Relaxed structures from a DFT study of one Kr atom in amorphous Si3N4

They can include metastable forms, forms that only their symmetry keeps from distorting, and reference structures, such as a clean host or a free molecule. Many lattices were held, and may come from another functional. Learned potentials proposed many of the starting structures, and made any amorphous part.

A cell of the film with one added Kr (1 Kr, 64 N and 48 Si atoms), relaxed in r2SCAN+rVV10:
113
Lattice="10.8971 -0.1097 -0.2311 -0.1104 10.5934 0.0363 -0.2316 0.0362 10.5687" pbc="T T T"
N 6.131 2.295 -0.005
N 1.397 4.818 0.165
Si 5.293 6.675 0.173
N 7.062 6.576 0.469
N 3.189 2.553 0.582
Si 9.476 2.861 0.558
N 4.682 8.257 0.61
N 8.666 1.291 0.675
N 8.15 3.951 1.143
Si 7.871 8.151 1.158
N 0.227 8.289 1.213
Si 1.558 9.429 1.405
Si 6.689 2.947 1.465
Si 8.012 5.57 1.711
N 4.63 6.128 1.69
N -0.014 2.843 1.807
Si 1.007 4.322 1.803
N 8.926 7.04 1.955
Si 8.121 0.545 2.126
Si 3.583 2.966 2.146
N 7.3 9.467 2.095
N 1.236 0.227 2.248
N 5.245 3.576 2.242
Si 4.176 7.785 2.201
Si 10.598 7.115 2.312
N 6.885 1.655 2.54
N 2.651 8.573 2.461
N 2.478 4.19 2.713
N 0.082 5.488 2.665
Si 5.447 5.159 2.825
Si 0.083 1.451 2.87
N 3.779 1.477 3.023
N 7.109 5.432 3.135
N 9.504 0.458 3.186
Si 2.364 0.604 3.527
Si 5.441 1.543 3.496
N 5.243 8.009 3.617
Si 6.478 9.242 3.693
N 9.544 3.268 4.03
Si 10.44 4.648 3.981
N 0.24 7.989 4.005
Si 1.946 8.327 4.043
N 1.214 1.801 4.112
N 5.859 0.051 4.187
Si 2.791 5.058 4.229
N 4.724 5.313 4.344
N 2.838 6.827 4.353
N 9.547 5.962 4.631
Si 7.891 5.513 4.679
N 7.823 9.125 4.826
N 2.173 9.915 4.807
Si 9.006 10.488 4.825
Si 4.525 7.022 4.91
N 5.623 2.424 4.99
N 3.207 3.689 5.218
Si 1.755 2.871 5.324
N 0.965 4.528 5.27
Si 10.448 7.27 5.286
Si 8.855 2.905 5.491
Si 4.841 3.873 5.464
Si 6.283 0.909 5.621
N 8.103 1.22 5.634
N 6.94 6.583 5.681
N 7.737 4.205 5.808
N 10.447 10.155 5.827
Si 1.37 0.098 6.077
Si 7.687 8.028 6.191
N 1.975 1.687 6.476
N 0.968 7.093 6.477
N 4.152 7.607 6.503
N 9.357 7.806 6.515
N 9.91 2.351 6.828
N 5.194 4.879 6.839
Si 1.072 5.373 6.849
N 5.738 0.138 6.905
Si 6.888 5.249 6.916
Si 2.545 7.222 7.247
Si 9.914 9.232 7.247
Si 8.712 1.216 7.396
N 2.656 5.522 7.401
N 6.796 8.262 7.7
N 8.606 10.133 7.75
N 1.635 10.326 7.775
Kr 6.008 2.747 7.851
Si 5.13 7.887 7.9
Si 2.284 1.351 8.133
N 0.043 4.842 8.064
Si 10.599 3.047 8.213
Si 4.117 5.126 8.163
Si 5.104 0.1 8.397
N 7.482 5.492 8.407
N 4.39 9.167 8.676
N 8.21 1.891 8.755
Si 7.437 9.455 8.779
N 3.856 1.223 8.893
N 2.288 7.804 8.85
N 1.268 2.5 8.963
N 4.801 6.504 9.035
N -0.275 8.947 9.002
Si 1.354 9.219 8.985
N 3.712 3.956 9.307
Si 7.961 6.482 9.543
N 6.364 10.487 9.593
N 9.817 3.571 9.68
Si -0.264 5.162 9.734
N 9.649 6.371 9.911
Si 3.401 8.706 9.928
Si 7.249 1.347 9.952
Si 4.287 2.463 10.013
Si 2.142 3.607 10.012
Si 9.999 8.033 10.107
N 8.257 8.475 10.077
N 2.087 9.702 10.468

A cell of the film (64 N and 48 Si atoms), relaxed in r2SCAN+rVV10:
112
Lattice="10.8971 -0.1097 -0.2311 -0.1104 10.5934 0.0363 -0.2316 0.0362 10.5687" pbc="T T T"
N 6.1 2.495 -0.099
N 1.325 4.784 0.185
Si 5.312 6.644 0.199
N 8.613 1.35 0.469
Si 9.468 2.874 0.538
N 7.082 6.573 0.506
N 3.193 2.541 0.586
N 4.689 8.219 0.619
N 8.171 3.97 1.169
Si 7.89 8.138 1.175
N 0.256 8.269 1.223
Si 6.674 2.99 1.418
Si 1.586 9.415 1.405
N 4.671 6.112 1.746
N -0.025 2.833 1.785
Si 0.994 4.317 1.835
Si 8.029 5.575 1.769
Si 8.103 0.544 1.967
N 8.945 7.043 1.99
Si 3.589 2.965 2.15
N 7.3 9.459 2.07
N 1.248 0.214 2.237
Si 4.197 7.766 2.223
N 5.254 3.574 2.28
Si 10.618 7.119 2.337
N 6.857 1.629 2.405
N 2.673 8.562 2.475
N 2.482 4.191 2.728
N 0.083 5.491 2.702
Si 0.083 1.439 2.844
Si 5.472 5.142 2.909
N 3.79 1.469 3.022
N 9.475 0.457 3.09
N 7.139 5.425 3.205
Si 5.469 1.535 3.446
Si 2.374 0.597 3.517
N 5.273 7.997 3.637
Si 6.503 9.236 3.688
Si 10.467 4.673 4.024
N 0.261 7.979 4.038
N 1.217 1.796 4.083
N 9.639 3.251 4.054
Si 1.971 8.318 4.061
N 5.903 0.058 4.159
Si 2.82 5.038 4.273
N 2.88 6.822 4.379
N 4.762 5.284 4.456
N 9.562 5.965 4.717
Si 7.899 5.501 4.772
N 7.831 9.073 4.832
N 2.177 9.918 4.811
Si 9.002 10.469 4.768
N 5.69 2.422 4.934
Si 4.566 7.015 4.937
N 3.237 3.629 5.211
Si 1.762 2.858 5.296
N 1.024 4.545 5.269
Si 10.465 7.295 5.347
Si 8.913 2.865 5.482
Si 4.866 3.761 5.536
Si 6.312 0.943 5.589
N 8.13 1.194 5.57
N 7.8 4.135 5.827
N 6.935 6.493 5.827
N 10.433 10.169 5.811
Si 1.357 0.094 6.074
Si 7.691 7.977 6.236
N 1.92 1.693 6.469
N 1.004 7.094 6.512
N 4.231 7.591 6.535
N 9.368 7.877 6.571
N 5.768 0.23 6.894
N 9.864 2.304 6.889
Si 1.14 5.375 6.854
Si 6.944 4.993 7.047
N 5.312 4.418 7.059
N 2.758 5.521 7.331
Si 2.606 7.223 7.255
Si 9.896 9.337 7.294
Si 8.506 1.32 7.37
N 6.851 8.322 7.751
N 1.655 10.329 7.772
Si 5.188 7.907 7.939
N 8.667 10.31 7.932
Si 2.302 1.364 8.107
N 0.106 4.822 8.063
Si 10.651 3.027 8.179
Si 4.171 5.077 8.182
N 7.531 2.238 8.298
Si 5.145 0.171 8.375
N 7.507 5.426 8.496
N 4.442 9.214 8.689
N 3.911 1.334 8.796
N 2.34 7.81 8.851
Si 7.463 9.528 8.857
N 1.28 2.477 8.973
N 4.853 6.491 9.034
N -0.252 8.959 9.017
Si 1.381 9.215 8.984
N 3.635 4.031 9.364
Si 10.59 5.015 9.489
N 6.486 0.004 9.56
N 9.764 3.504 9.605
Si 7.964 6.483 9.572
Si 7.132 1.579 9.739
N 9.657 6.364 9.915
Si 3.444 8.724 9.928
Si 4.27 2.548 9.96
Si 2.103 3.596 10.05
Si 10.022 8.027 10.115
N 8.28 8.49 10.111
N 2.12 9.706 10.468

A cell of the film with one added Kr (1 Kr, 64 N and 48 Si atoms), relaxed in r2SCAN+rVV10:
113
Lattice="10.5257 -0.2302 0.1105 -0.2302 10.8892 -0.1151 0.1105 -0.1151 10.6351" pbc="T T T"
N 3.938 6.18 0.244
Si 9.993 1.09 0.25
Si 3.104 4.675 0.42
N 1.983 7.722 0.445
N 8.136 8.793 0.495
Si 2.754 0.754 0.562
Si 0.908 6.37 0.571
Si 5.397 6.757 0.812
N 1.092 1.277 0.97
N 6.421 5.413 1.001
Si 9.394 7.777 1.045
N 4.04 1.65 1.339
N 3.006 10.208 1.375
N 8.553 3.994 1.624
N 0.155 9.03 1.646
N 6.141 10.628 1.552
N 9.127 1.127 1.74
Si 6.926 9.083 1.665
Si 2.07 8.777 1.762
N 2.655 4.137 2.03
N 5.692 7.965 1.969
Si 4.694 0.224 2.068
Si 7.616 5.356 2.222
N 0.59 5.96 2.227
N 8.654 6.769 2.311
Si 7.743 0.438 2.475
Si 8.875 2.643 2.563
Si 3.591 2.798 2.556
Si 0.9 1.514 2.768
Si 1.381 4.704 3.062
N 2.96 8.088 3.116
N 7.986 9.689 3.134
Si 9.966 9.403 3.173
N 7.448 1.895 3.278
N -0.029 3.09 3.278
Si 4.729 7.881 3.342
N 4.934 3.42 3.449
Si 9.966 6.502 3.421
N 2.415 1.853 3.466
N 0.35 0.187 3.735
N 4.867 0.739 3.71
N 4.452 6.251 3.808
N 7.032 5.149 3.865
Si 5.91 2.091 3.983
N 10.31 8.029 4.098
Si 5.341 4.897 4.285
Si 2.905 6.825 4.394
N 1.792 5.545 4.563
N 5.462 8.869 4.563
Si 3.404 1.039 4.651
N 9.675 5.491 4.804
Si 7.163 9.315 4.815
Si 9.924 2.851 5.199
N 2.884 10.377 5.183
Si 8.097 4.957 5.251
N 9.351 1.282 5.528
Si 10.559 0.219 5.583
N 6.145 2.13 5.627
N 8.383 3.358 5.627
N 8.224 8.204 5.699
Si 4.168 9.287 5.718
N 3.451 2.342 5.822
N 3.294 7.724 5.836
Si 10.025 8.12 5.758
N 7.313 -0.215 5.865
N 0.712 3.725 5.902
Si 0.476 5.531 5.929
N 5.135 4.624 6.043
Si 7.757 1.651 6.088
N 0.018 9.862 6.126
N 0.643 7.28 6.36
Si 1.657 10.37 6.394
N 1.296 1.104 6.47
Si 1.91 2.701 6.543
Si 4.922 2.908 6.46
N 7.627 5.707 6.684
Si 7.658 7.369 7.062
Si 2.159 7.665 7.119
Si 5.977 5.552 7.212
N 4.76 10.175 7.183
Si 6.459 10.636 7.333
N 5.926 7.304 7.383
N 2.29 9.351 7.59
N 7.526 1.246 7.782
N 0.114 5.369 7.88
N 4.921 2.416 8.086
N 2.227 3.355 8.123
N 2.538 6.535 8.41
N 8.725 7.651 8.453
Si 3.582 10.039 8.479
Si 1.603 4.959 8.632
N 6.799 9.537 8.65
N 5.931 4.838 8.766
Si 5.702 8.205 8.817
Si 3.432 2.378 8.943
Si 9.588 6.146 8.985
Si 8.226 1.481 9.279
Si 5.653 3.273 9.379
N 4.143 8.655 9.405
N 3.235 0.639 9.454
Si 8.281 9.214 9.454
Kr 0.543 9.606 9.495
N 8.461 5.029 9.66
N 9.043 0.002 9.811
Si 6.92 5.621 9.912
Si 3.214 7.242 9.868
N 9.629 2.378 9.966
N 6.315 7.205 10.04
N 7.108 2.626 10.089
N 4.072 3.38 10.199
N 1.658 4.902 10.362
Si 8.539 3.573 10.544
N 10.22 6.684 10.504

A cell of the film with one added Kr (1 Kr, 64 N and 48 Si atoms), relaxed in r2SCAN+rVV10:
113
Lattice="10.5257 -0.2302 0.1105 -0.2302 10.8892 -0.1151 0.1105 -0.1151 10.6351" pbc="T T T"
N 3.922 6.168 0.259
Si 10.04 1.035 0.359
Si 3.113 4.657 0.432
N 2 7.767 0.463
N 8.112 8.756 0.479
Si 2.8 0.761 0.583
Si 0.937 6.403 0.575
Si 5.394 6.711 0.806
N 1.148 1.24 0.988
N 6.404 5.362 0.975
Si 9.436 7.845 1.019
N 4.096 1.656 1.371
N 3.05 10.222 1.391
N 6.125 10.576 1.516
N 0.152 9.166 1.572
N 8.527 4 1.675
Si 6.908 9.045 1.655
N 9.159 1.16 1.843
Si 2.07 8.834 1.762
N 2.694 4.123 2.04
N 5.68 7.914 1.974
Si 4.724 0.22 2.114
Si 7.617 5.41 2.171
N 0.623 5.975 2.226
N 8.707 6.807 2.269
Si 7.73 0.436 2.41
Si 3.622 2.788 2.59
Si 0.952 1.536 2.754
Si 8.753 2.78 2.828
Si 1.387 4.672 3.049
N 2.919 8.142 3.149
Si 9.958 9.499 3.133
N 7.959 9.676 3.13
N 7.287 1.833 3.158
N 0.183 3.099 3.188
Si 4.677 7.864 3.324
Si 10.028 6.598 3.385
N 2.467 1.807 3.481
N 4.931 3.412 3.531
N 0.309 0.271 3.761
N 4.865 0.7 3.798
N 6.911 5.41 3.77
N 4.349 6.263 3.838
Si 5.904 2.067 4.031
N 10.377 8.142 4.034
Si 5.291 4.941 4.285
N 8.632 3.61 4.442
Si 2.841 6.881 4.441
N 1.757 5.574 4.567
N 5.41 8.845 4.553
Si 3.38 0.998 4.695
Si 7.124 9.22 4.768
N 9.676 5.851 4.901
Si 10.018 2.882 4.996
Si 8.117 5.124 4.968
N 2.804 10.377 5.302
N 9.243 1.404 5.514
Si 10.47 0.277 5.588
N 6.326 2.222 5.669
Si 10.015 8.105 5.69
N 8.205 8.167 5.654
Si 4.12 9.277 5.722
N 6.992 10.517 5.806
N 3.467 2.301 5.866
N 0.665 3.77 5.89
Si 0.49 5.625 5.919
N 3.253 7.761 5.909
N 5.089 4.608 6.038
N -0.103 9.899 6.12
Si 7.662 1.256 6.179
N 0.663 7.353 6.374
N 1.204 1.156 6.485
Si 1.892 2.731 6.54
Si 4.957 2.896 6.469
N 7.589 5.635 6.51
Si 1.526 10.392 6.496
Si 7.684 7.288 7.008
Si 5.987 5.499 7.179
Si 2.114 7.723 7.206
N 4.688 10.086 7.226
N 5.963 7.238 7.385
Si 6.375 10.446 7.432
Kr 8.71 3.404 7.522
N 2.066 9.393 7.795
N 7.491 0.982 7.886
N 0.178 5.45 7.9
N 4.946 2.389 8.09
N 2.241 3.38 8.114
N 2.565 6.549 8.436
N 8.741 7.594 8.423
Si 3.494 10.01 8.54
Si 1.646 4.991 8.645
N 6.035 4.773 8.736
N 6.803 9.428 8.716
Si 5.696 8.121 8.831
Si 3.443 2.378 8.934
Si 9.639 6.166 9.028
Si 8.274 1.351 9.353
Si 5.688 3.228 9.395
N 4.148 8.628 9.409
Si 8.328 9.139 9.443
N 3.236 0.647 9.477
N 9.225 -0.122 9.82
N 8.543 5.039 9.789
Si 6.964 5.581 9.92
Si 3.215 7.247 9.898
N 6.312 7.14 10.041
N 9.638 2.291 10.062
N 7.144 2.557 10.095
N 4.089 3.377 10.187
N 1.666 4.914 10.376
N 10.302 6.797 10.47
Si 8.562 3.511 10.636

A cell of the film with one added Kr (1 Kr, 64 N and 48 Si atoms), relaxed in r2SCAN+rVV10:
113
Lattice="10.5257 -0.2302 0.1105 -0.2302 10.8892 -0.1151 0.1105 -0.1151 10.6351" pbc="T T T"
Si 9.976 0.889 0.262
N 4.013 6.31 0.282
N 2.048 7.946 0.33
Si 3.301 4.772 0.388
Si 1.091 6.542 0.527
N 8.126 8.699 0.54
Si 2.713 0.747 0.603
Si 5.488 6.782 0.853
N 1.022 1.019 1.04
Kr 0.487 3.703 1.028
N 6.492 5.437 1.016
Si 9.442 7.733 1.071
N 4.018 1.66 1.362
N 3.024 10.232 1.39
N 6.076 10.521 1.587
N 8.98 0.973 1.665
N 8.34 3.792 1.699
Si 2.033 8.876 1.721
Si 6.876 8.985 1.701
N 0.148 9.056 1.653
N 2.989 4.326 2.025
Si 4.659 0.213 2.1
N 5.635 7.905 2.094
N 1.067 6.23 2.246
Si 7.662 5.285 2.257
N 8.882 6.598 2.317
Si 7.685 0.289 2.488
Si 8.748 2.438 2.627
Si 3.601 2.829 2.553
Si 0.803 1.463 2.864
Si 2.551 5.621 3.112
N 2.802 8.213 3.208
Si 9.987 9.349 3.219
N 7.969 9.55 3.165
N 7.376 1.676 3.368
N 2.354 1.892 3.438
Si 10.222 6.355 3.409
N 10.188 2.478 3.531
N 4.964 3.331 3.503
Si 4.549 7.77 3.452
N 4.27 6.073 3.561
N 4.771 0.666 3.762
N 0.315 0.112 3.858
N 7.006 5.23 3.882
Si 5.863 1.968 4.048
N 0.017 8.198 4.062
Si 5.32 4.866 4.237
N 5.401 8.78 4.613
Si 3.306 1.095 4.665
N 1.821 5.903 4.653
Si 1.976 7.65 4.711
N 9.71 5.478 4.813
Si 7.118 9.24 4.816
Si 9.881 2.791 5.208
Si 8.112 4.947 5.228
N 2.81 10.482 5.326
N 8.32 3.327 5.562
Si 10.517 0.213 5.698
N 6.087 2.06 5.686
N 8.245 8.154 5.687
Si 4.175 9.44 5.734
N 7.028 10.6 5.739
N 9.341 1.283 5.831
N 3.396 2.41 5.808
N 0.72 3.745 5.834
Si 9.995 8.141 5.822
Si 0.546 5.506 5.868
N 3.196 8.011 5.892
N 5.153 4.636 6.019
Si 7.709 1.644 6.132
N -0.001 9.858 6.228
N 0.77 7.359 6.301
Si 4.881 2.924 6.448
N 1.25 1.149 6.585
Si 1.876 2.742 6.568
Si 1.602 10.442 6.6
N 7.676 5.665 6.69
Si 7.693 7.317 7.072
Si 6.021 5.514 7.208
N 4.727 10.206 7.238
Si 2.194 7.807 7.264
Si 6.445 10.576 7.335
N 5.962 7.265 7.386
N 7.458 1.171 7.811
N 0.236 5.455 7.864
N 2.108 9.446 7.899
N 4.893 2.426 8.066
N 2.249 3.422 8.133
N 2.702 6.619 8.367
N 8.798 7.571 8.447
Si 1.753 5.073 8.585
N 6.878 9.467 8.615
Si 3.563 10.093 8.574
N 6.021 4.801 8.769
Si 5.756 8.183 8.813
Si 3.437 2.422 8.962
Si 9.659 6.079 9.022
Si 8.241 1.319 9.265
Si 5.694 3.224 9.347
N 4.244 8.716 9.418
Si 8.339 9.083 9.449
N 3.214 0.704 9.503
N 9.226 -0.205 9.714
N 8.547 4.948 9.745
Si 6.993 5.589 9.935
Si 3.312 7.324 9.864
N 9.564 2.198 9.957
N 6.378 7.185 10.039
N 7.089 2.505 10.065
N 4.142 3.405 10.187
N 1.939 5.172 10.269
N 10.317 6.719 10.492
Si 8.487 3.423 10.58

A cell of the film with one added Kr (1 Kr, 64 N and 48 Si atoms), relaxed in r2SCAN+rVV10:
113
Lattice="10.5257 -0.2302 0.1105 -0.2302 10.8892 -0.1151 0.1105 -0.1151 10.6351" pbc="T T T"
Si 10.026 0.978 0.205
N 3.915 6.192 0.222
Si 3.137 4.656 0.353
N 2.003 7.855 0.353
Si 2.718 0.787 0.549
Si 0.998 6.44 0.455
N 8.102 8.7 0.499
Si 5.388 6.701 0.831
N 1.062 1.253 0.97
N 6.477 5.407 1.003
Si 9.436 7.741 1.033
N 4.035 1.646 1.319
N 2.967 10.234 1.319
N 6.056 10.495 1.518
N 9.006 0.979 1.588
N 8.523 3.873 1.599
N 0.134 9.095 1.581
Si 1.987 8.868 1.67
Si 6.829 8.948 1.652
Si 4.638 0.18 2.038
N 2.86 4.232 2.001
N 0.985 6.136 2.123
N 5.563 7.865 2.051
Si 7.732 5.328 2.19
N 8.914 6.639 2.305
Si 7.685 0.293 2.386
Si 8.79 2.469 2.503
Si 3.593 2.795 2.522
Si 0.835 1.542 2.779
Si 2.446 5.589 3.018
Si 9.973 9.375 3.148
N 7.933 9.557 3.115
N 7.377 1.72 3.219
N 2.766 8.209 3.157
N 2.377 1.875 3.425
N 10.249 2.583 3.374
N 4.971 3.293 3.445
Si 10.303 6.288 3.425
Si 4.492 7.725 3.421
N 4.202 6.007 3.565
N 0.342 0.142 3.736
N 4.772 0.623 3.7
N 7.034 5.223 3.788
Si 5.88 1.92 3.962
N 0.027 8.227 4.012
Si 5.384 4.814 4.137
N 1.522 6.032 4.434
Si 3.324 1.071 4.635
Si 1.857 7.734 4.622
N 5.342 8.724 4.602
N 9.632 5.449 4.787
Si 7.078 9.211 4.771
Si 9.876 2.82 5.079
Si 8.057 4.924 5.203
N 2.792 10.472 5.29
N 8.306 3.304 5.525
Si 10.525 0.211 5.565
N 9.324 1.262 5.596
N 6.102 1.901 5.607
N 8.207 8.114 5.607
Si 4.118 9.399 5.72
N 7.045 10.534 5.742
N 3.429 2.375 5.803
N 0.718 3.739 5.756
Si 9.94 8.142 5.756
N 5.533 4.463 5.911
Si 0.42 5.504 5.884
N 3.02 8.038 5.892
Si 7.74 1.605 6.072
N -0.038 9.865 6.134
Kr 3.198 5.292 6.35
N 0.622 7.337 6.326
Si 4.97 2.818 6.396
N 1.218 1.139 6.489
Si 1.857 2.71 6.52
Si 1.56 10.435 6.547
N 7.778 5.671 6.708
Si 7.691 7.333 7.038
Si 6.145 5.445 7.189
N 4.701 10.169 7.213
Si 2.014 7.815 7.305
Si 6.435 10.566 7.319
N 5.966 7.214 7.361
N 7.511 1.163 7.762
N 0.112 5.376 7.817
N 2.023 9.474 7.89
N 4.904 2.409 8.035
N 2.141 3.304 8.141
N 8.765 7.629 8.414
N 2.419 6.644 8.506
Si 3.52 10.064 8.54
Si 1.571 4.944 8.62
N 6.833 9.473 8.625
N 6.002 4.775 8.748
Si 5.725 8.155 8.788
Si 3.413 2.381 8.904
Si 9.597 6.12 8.96
Si 8.295 1.373 9.222
Si 5.686 3.203 9.339
N 4.188 8.669 9.367
Si 8.326 9.131 9.429
N 3.217 0.679 9.46
N 9.249 -0.153 9.677
N 8.508 4.995 9.693
N 9.649 2.281 9.924
Si 6.952 5.585 9.924
Si 3.246 7.309 9.865
N 7.141 2.532 10.027
N 6.295 7.159 10.038
N 4.097 3.367 10.138
N 1.674 4.891 10.326
N 10.281 6.745 10.418
Si 8.558 3.483 10.517

A cell of the film (64 N and 48 Si atoms), relaxed in r2SCAN+rVV10:
112
Lattice="10.5257 -0.2302 0.1105 -0.2302 10.8892 -0.1151 0.1105 -0.1151 10.6351" pbc="T T T"
Si 10.036 0.994 0.232
N 3.945 6.182 0.245
Si 3.159 4.655 0.385
N 2.025 7.812 0.396
N 8.121 8.735 0.501
Si 2.726 0.781 0.579
Si 1.005 6.409 0.551
Si 5.408 6.706 0.852
N 1.068 1.246 0.999
N 6.476 5.396 0.997
Si 9.434 7.763 1.029
N 4.039 1.642 1.351
N 2.978 10.225 1.361
N 6.066 10.52 1.545
N 9.005 0.999 1.609
N 8.528 3.889 1.624
N 0.142 9.082 1.607
Si 2.002 8.848 1.715
Si 6.846 8.976 1.662
N 2.841 4.218 2.023
Si 4.65 0.188 2.082
N 5.588 7.889 2.053
Si 7.678 5.304 2.215
N 0.972 6.126 2.262
N 8.837 6.655 2.288
Si 7.688 0.32 2.42
Si 8.802 2.484 2.529
Si 3.588 2.79 2.554
Si 0.842 1.532 2.808
Si 2.467 5.533 3.107
N 7.948 9.582 3.13
N 2.77 8.208 3.225
Si 9.976 9.378 3.175
N 7.384 1.749 3.254
N 10.264 2.585 3.396
Si 10.16 6.379 3.392
Si 4.519 7.747 3.425
N 2.384 1.851 3.452
N 4.95 3.329 3.473
N 4.228 6.037 3.491
N 4.8 0.653 3.744
N 0.343 0.142 3.771
N 7.004 5.207 3.84
Si 5.883 1.981 3.999
N -0.038 8.215 4.012
Si 5.305 4.861 4.197
N 5.383 8.749 4.598
Si 3.336 1.052 4.666
N 1.83 5.866 4.674
Si 2.011 7.601 4.74
N 9.693 5.494 4.801
Si 7.098 9.251 4.79
Si 9.898 2.812 5.102
Si 8.1 4.954 5.211
N 2.824 10.443 5.33
N 8.354 3.342 5.548
Si 10.536 0.22 5.609
N 9.328 1.268 5.628
N 6.12 2.082 5.64
N 8.223 8.165 5.661
N 7.001 10.601 5.734
N 3.419 2.374 5.805
N 0.719 3.729 5.793
Si 9.976 8.149 5.771
Si 4.18 9.394 5.758
Si 0.525 5.494 5.861
N 3.215 7.954 5.947
N 5.146 4.643 5.99
Si 7.741 1.658 6.094
N -0.017 9.869 6.168
N 0.76 7.37 6.266
Si 4.904 2.921 6.422
N 1.24 1.141 6.534
Si 1.882 2.728 6.524
Si 1.583 10.425 6.575
N 7.649 5.685 6.664
Si 7.678 7.338 7.053
Si 6 5.531 7.192
Si 2.161 7.771 7.296
N 4.726 10.192 7.254
Si 6.449 10.602 7.34
N 5.957 7.287 7.4
N 7.534 1.189 7.778
N 0.187 5.442 7.818
N 2.075 9.43 7.89
N 4.919 2.421 8.046
N 2.24 3.392 8.094
N 2.588 6.562 8.443
N 8.793 7.623 8.418
Si 1.655 4.988 8.615
Si 3.536 10.069 8.569
N 6.857 9.508 8.65
N 5.991 4.81 8.751
Si 5.741 8.198 8.834
Si 3.441 2.398 8.918
Si 9.639 6.127 8.981
Si 8.315 1.4 9.238
Si 5.698 3.232 9.341
N 4.194 8.676 9.415
Si 8.353 9.158 9.432
N 3.21 0.688 9.479
N 9.277 -0.128 9.686
N 8.524 5.005 9.683
Si 6.963 5.601 9.915
Si 3.277 7.279 9.888
N 9.668 2.304 9.953
N 7.156 2.562 10.034
N 6.319 7.178 10.063
N 4.115 3.366 10.166
N 1.701 4.911 10.343
Si 8.569 3.505 10.535
N 10.304 6.722 10.467
